Relaxed surfaces of Rb2CuVSe4 (Fddd)

Miller indices refer to the conventional cell with roughly a = 5.6 Å, b = 13.6 Å, c = 23.9 Å. A slab's termination, or an adsorbate's site, needn't be the most stable one. Unless it was free, the lattice is the bulk crystal's, which may come from another functional.

A (122) slab (12 Cu, 24 Rb, 48 Se and 12 V atoms), relaxed in r2SCAN+rVV10 with the first 48 atoms held:
96
Lattice="13.7836 0 0 6.7402 16.3311 0 0 0 30.6184" pbc="T T F"
Se 17.205 10.251 12.306
Rb 11.644 12.345 12.476
Rb 12.25 6.35 12.598
Se 6.689 8.444 12.768
Se 15.892 6.523 12.882
V 12.023 0.699 13.046
Cu 15.393 8.864 13.046
Se 11.523 2.92 13.337
Rb 1.382 3.213 13.495
Se 10.314 9.165 13.451
Rb 5.358 5.383 13.617
Se 16.95 15.762 13.661
Se 9 5.676 13.775
V 8.501 7.897 14.066
Cu 11.871 16.063 14.066
Se 4.632 2.073 14.23
Se 13.835 0.152 14.344
Rb 8.274 2.246 14.514
Rb 15.62 12.582 14.636
Se 10.059 14.676 14.806
Se 5.479 12.755 14.92
V 15.393 6.93 15.085
Cu 18.763 15.096 15.085
Se 14.893 9.152 15.375
Rb 4.752 9.445 15.533
Se 13.684 15.396 15.489
Se 13.58 5.663 15.7
Rb 8.728 11.615 15.656
Se 12.371 11.907 15.814
Cu 8.501 5.963 16.104
V 11.871 14.129 16.104
Se 8.002 8.304 16.269
Se 3.422 6.383 16.383
Rb 11.644 8.478 16.553
Rb 12.25 2.482 16.675
Se 6.689 4.577 16.845
Se 2.109 2.656 16.959
Cu 15.393 4.996 17.123
V 18.763 13.162 17.123
Se 18.264 15.384 17.414
Se 10.314 5.297 17.528
Rb 8.122 15.676 17.572
Rb 5.358 1.515 17.694
Se 16.95 11.895 17.738
Se 9 1.808 17.852
V 8.501 4.03 18.143
Cu 11.871 12.195 18.143
Se 11.372 14.536 18.307
Cu 8.264 13.501 8.19
Rb 12.276 10.464 8.628
Se 15.955 10.04 8.684
Se 6.475 12.261 8.757
Cu 15.735 12.262 8.967
Se 10.225 13.157 9.251
Se 9.021 9.545 9.642
Rb 5.422 9.12 9.74
V 8.451 11.724 9.972
Cu 5.06 3.353 10.174
Rb 8.763 0.109 10.642
Se 12.496 0.281 10.721
Se 3.184 2.252 10.729
V 15.446 10.665 10.926
Se 15.004 13.028 10.958
Cu 11.984 2.42 11.184
Se 6.946 2.985 11.343
Se 13.588 9.548 11.616
Rb 8.77 15.477 11.649
Rb 18.618 13.311 11.662
Se 12.298 15.791 11.716
V 5.079 1.657 12.04
Cu 8.531 9.781 11.984
Se 8.064 12.133 12.172
Se 6.78 12.576 18.386
Rb 15.095 14.688 18.748
Rb 15.566 8.649 18.779
Se 10.032 10.806 18.802
Se 5.402 8.847 18.924
Cu 4.965 11.2 19.147
V 1.615 3.028 19.195
Se 14.992 5.281 19.484
Se 13.701 11.52 19.528
Rb 8.677 7.756 19.708
Se 13.589 1.811 19.763
Rb 4.765 5.491 19.862
Se 12.309 8.088 19.996
V 11.834 10.297 20.179
Se 8.061 4.391 20.308
Se 3.373 2.345 20.391
Rb 11.771 4.633 20.589
V 4.947 9.269 21.176
Se 18.195 11.5 21.454
Rb 8.073 11.795 21.536
Se 17.018 7.965 21.84
Se 11.328 10.766 22.3
Se 6.755 8.735 22.375
Rb 14.898 10.484 22.569
